Relaxed structures from a DFT study of B substituting for Si at the (114)[1-10] symmetric tilt grain boundary in C11b MoSi2

They can include metastable forms and reference structures, such as a clean host or a free molecule. Learned potentials proposed many of the starting structures, and made any amorphous part.

A slab (1 B, 48 Mo and 95 Si atoms, net moment 0.8 μB), relaxed in r2SCAN with the first 24 atoms held:
144
Lattice="6.792 -5.9819 0 6.792 5.9819 0 0 0 35.92" pbc="T T F"
Si 2.052 0.13 16.226
Si 6.58 0.13 16.226
Si 11.108 0.13 16.226
Si 6.548 -2.53 16.537
Si 4.284 3.452 16.537
Si 8.812 3.452 16.537
Mo 6.553 -5.111 17.121
Mo 4.289 0.871 17.121
Mo 8.817 0.871 17.121
Si 4.532 -1.551 17.494
Si 9.06 -1.551 17.494
Si 6.796 4.431 17.494
Si 7.612 -3.339 18.455
Si 5.348 2.643 18.455
Si 9.876 2.643 18.455
Mo 2.321 -0.945 18.718
Mo 6.849 -0.945 18.718
Mo 11.377 -0.945 18.718
Si 2.659 1.523 19.21
Si 7.187 1.523 19.21
Si 11.715 1.523 19.21
Si 4.719 -1.729 19.872
Si 9.247 -1.729 19.872
Si 6.983 4.253 19.872
Si 4.021 -2.664 6.495
Si 8.549 -2.664 6.495
Si 6.285 3.318 6.495
Mo 2.046 0.941 6.883
Mo 6.574 0.941 6.883
Mo 11.102 0.941 6.883
Si 1.989 -1.564 7.262
Si 6.517 -1.564 7.262
Si 11.045 -1.564 7.262
Si 6.567 -4.23 7.66
Si 4.303 1.751 7.66
Si 8.831 1.752 7.66
Mo 4.311 -0.801 8.267
Mo 8.839 -0.801 8.267
Mo 6.575 5.181 8.267
Si 4.335 -3.384 8.798
Si 8.863 -3.384 8.798
Si 6.599 2.598 8.798
Si 2.05 0.057 9.235
Si 6.578 0.057 9.235
Si 11.106 0.057 9.235
Mo 6.578 -2.504 9.715
Mo 4.314 3.478 9.715
Mo 8.842 3.478 9.715
Si 6.58 -5.054 10.209
Si 4.316 0.927 10.209
Si 8.844 0.928 10.209
Si 4.318 -1.641 10.687
Si 8.846 -1.641 10.687
Si 6.582 4.341 10.687
Mo 2.05 1.774 11.224
Mo 6.578 1.774 11.224
Mo 11.106 1.774 11.224
Si 2.052 -0.785 11.707
Si 6.58 -0.785 11.707
Si 11.108 -0.785 11.707
Si 6.58 -3.359 12.182
Si 4.316 2.623 12.182
Si 8.844 2.623 12.182
Mo 4.315 0.063 12.679
Mo 8.843 0.063 12.679
Mo 13.371 0.063 12.679
Si 4.314 -2.508 13.21
Si 8.842 -2.508 13.211
Si 6.578 3.474 13.21
Si 2.051 0.905 13.679
Si 6.579 0.905 13.679
Si 11.107 0.905 13.679
Mo 2.054 -1.634 14.178
Mo 6.582 -1.634 14.179
Mo 11.11 -1.634 14.178
Si 6.581 -4.227 14.678
Si 4.317 1.755 14.678
Si 8.845 1.755 14.678
Si 4.311 -0.773 15.113
Si 8.839 -0.773 15.113
Si 6.575 5.208 15.113
Mo 4.326 -3.342 15.626
Mo 8.854 -3.342 15.627
Mo 6.59 2.64 15.626
Mo 7.046 -5.197 20.286
Mo 4.781 0.783 20.285
Mo 9.309 0.784 20.285
Si 6.972 -2.633 20.784
Si 4.706 3.35 20.78
Si 9.236 3.35 20.78
Si 2.488 -0.045 21.237
Si 7.016 -0.048 21.234
Si 11.544 -0.045 21.236
Mo 4.74 -3.472 21.737
Mo 9.266 -3.473 21.738
Mo 7.001 2.508 21.732
Si 4.746 -0.903 22.273
Si 9.272 -0.902 22.272
Si 7.008 5.083 22.273
Si 7.002 -4.332 22.717
Si 4.739 1.648 22.71
Si 9.267 1.651 22.71
Mo 2.485 -1.768 23.212
Mo 7.013 -1.769 23.222
Mo 11.54 -1.768 23.211
Si 2.481 0.794 23.746
Si 7.007 0.786 23.731
Si 11.535 0.794 23.743
Si 4.751 -2.625 24.206
Si 9.272 -2.634 24.198
Si 7.011 3.356 24.191
Mo 0.223 -0.053 24.692
Mo 4.74 -0.056 24.692
Mo 9.271 -0.058 24.685
Si 7.012 -3.472 25.246
Si 4.745 2.512 25.215
Si 9.281 2.509 25.219
Si 2.485 -0.912 25.689
Si 7.005 -0.906 25.719
Si 11.536 -0.896 25.699
Mo 2.478 1.648 26.242
Mo 7.011 1.645 26.176
Mo 11.53 1.657 26.201
Si 9.271 -1.767 26.642
Si 4.743 -1.766 26.7
Si 6.997 4.207 26.664
Si 7.021 -5.202 27.147
Si 4.846 0.771 27.114
Si 9.275 0.761 27.124
Mo 9.251 3.319 27.631
Mo 4.729 3.387 27.588
Mo 7.04 -2.633 27.664
Si 2.354 -0.214 28.164
Si 11.5 -0.077 28.241
B 9.197 -3.087 28.313
Si 6.98 -0.072 28.293
Si 6.933 2.548 28.627
Si 4.681 -3.315 28.705
Mo 9.258 -0.951 28.998
Mo 4.66 -0.828 28.996
Mo 6.933 5.057 29.02
Si 3.716 1.567 29.084
Si 6.625 -4.526 29.439
Si 9.041 1.441 29.444

A slab (48 Mo and 96 Si atoms, net moment 0.9 μB), relaxed in r2SCAN with the first 24 atoms held:
144
Lattice="6.792 -5.9819 0 6.792 5.9819 0 0 0 35.92" pbc="T T F"
Si 2.052 0.13 16.226
Si 6.58 0.13 16.226
Si 11.108 0.13 16.226
Si 6.548 -2.53 16.537
Si 4.284 3.452 16.537
Si 8.812 3.452 16.537
Mo 6.553 -5.111 17.121
Mo 4.289 0.871 17.121
Mo 8.817 0.871 17.121
Si 4.532 -1.551 17.494
Si 9.06 -1.551 17.494
Si 6.796 4.431 17.494
Si 7.612 -3.339 18.455
Si 5.348 2.643 18.455
Si 9.876 2.643 18.455
Mo 2.321 -0.945 18.718
Mo 6.849 -0.945 18.718
Mo 11.377 -0.945 18.718
Si 2.659 1.523 19.21
Si 7.187 1.523 19.21
Si 11.715 1.523 19.21
Si 4.719 -1.729 19.872
Si 9.247 -1.729 19.872
Si 6.983 4.253 19.872
Si 4.021 -2.664 6.495
Si 8.549 -2.664 6.495
Si 6.285 3.318 6.495
Mo 2.046 0.941 6.883
Mo 6.574 0.941 6.883
Mo 11.102 0.941 6.883
Si 1.989 -1.564 7.262
Si 6.517 -1.564 7.262
Si 11.045 -1.564 7.262
Si 6.567 -4.23 7.66
Si 4.303 1.752 7.66
Si 8.831 1.752 7.66
Mo 4.311 -0.801 8.267
Mo 8.839 -0.801 8.267
Mo 6.575 5.181 8.267
Si 4.335 -3.384 8.798
Si 8.863 -3.384 8.798
Si 6.599 2.598 8.798
Si 2.05 0.057 9.235
Si 6.578 0.057 9.235
Si 11.106 0.057 9.235
Mo 6.578 -2.504 9.715
Mo 4.314 3.478 9.715
Mo 8.842 3.478 9.715
Si 6.58 -5.054 10.209
Si 4.316 0.927 10.209
Si 8.844 0.928 10.209
Si 4.318 -1.641 10.687
Si 8.846 -1.641 10.687
Si 6.582 4.341 10.687
Mo 2.05 1.774 11.224
Mo 6.578 1.774 11.224
Mo 11.106 1.774 11.224
Si 2.052 -0.785 11.707
Si 6.58 -0.785 11.707
Si 11.108 -0.785 11.707
Si 6.58 -3.359 12.182
Si 4.316 2.623 12.182
Si 8.844 2.623 12.182
Mo 4.315 0.063 12.678
Mo 8.843 0.063 12.678
Mo 13.371 0.063 12.678
Si 4.314 -2.508 13.21
Si 8.842 -2.508 13.21
Si 6.578 3.474 13.21
Si 2.051 0.905 13.679
Si 6.579 0.905 13.679
Si 11.107 0.905 13.679
Mo 2.054 -1.634 14.178
Mo 6.582 -1.634 14.178
Mo 11.11 -1.634 14.178
Si 6.581 -4.227 14.678
Si 4.317 1.755 14.678
Si 8.845 1.755 14.678
Si 4.311 -0.773 15.113
Si 8.839 -0.773 15.113
Si 6.575 5.209 15.113
Mo 4.327 -3.341 15.626
Mo 8.854 -3.341 15.626
Mo 6.59 2.64 15.626
Mo 7.045 -5.198 20.284
Mo 4.782 0.784 20.284
Mo 9.309 0.784 20.284
Si 6.971 -2.632 20.782
Si 4.707 3.35 20.782
Si 9.235 3.349 20.782
Si 2.488 -0.047 21.236
Si 7.016 -0.047 21.236
Si 11.544 -0.047 21.236
Mo 4.738 -3.473 21.734
Mo 9.266 -3.473 21.734
Mo 7.002 2.509 21.734
Si 4.745 -0.902 22.273
Si 9.273 -0.902 22.273
Si 7.009 5.08 22.273
Si 7.003 -4.332 22.713
Si 9.267 1.65 22.713
Si 4.739 1.65 22.713
Mo 2.486 -1.769 23.214
Mo 7.013 -1.769 23.214
Mo 11.541 -1.769 23.214
Si 2.48 0.79 23.738
Si 7.008 0.79 23.738
Si 11.536 0.79 23.738
Si 4.748 -2.626 24.2
Si 9.275 -2.625 24.2
Si 7.011 3.356 24.2
Mo 0.217 -0.057 24.689
Mo 4.745 -0.057 24.689
Mo 9.273 -0.057 24.689
Si 7.012 -3.47 25.229
Si 4.749 2.512 25.229
Si 9.277 2.511 25.228
Si 2.482 -0.901 25.708
Si 7.011 -0.901 25.71
Si 11.538 -0.9 25.71
Mo 2.482 1.649 26.192
Mo 7.01 1.649 26.192
Mo 11.538 1.649 26.192
Si 4.745 -1.771 26.679
Si 9.273 -1.771 26.68
Si 7.009 4.21 26.679
Si 7.032 -5.213 27.121
Si 4.768 0.769 27.121
Si 9.295 0.769 27.121
Mo 7.004 -2.632 27.639
Mo 9.271 3.349 27.638
Mo 4.743 3.35 27.638
Si 2.471 -0.081 28.256
Si 6.998 -0.081 28.259
Si 11.526 -0.081 28.262
Si 9.21 -3.392 28.648
Si 6.946 2.589 28.649
Si 4.681 -3.392 28.65
Mo 4.741 -0.885 29.03
Mo 9.27 -0.885 29.031
Mo 7.009 5.096 29.03
Si 6.701 -4.493 29.421
Si 4.447 1.493 29.42
Si 8.976 1.492 29.422
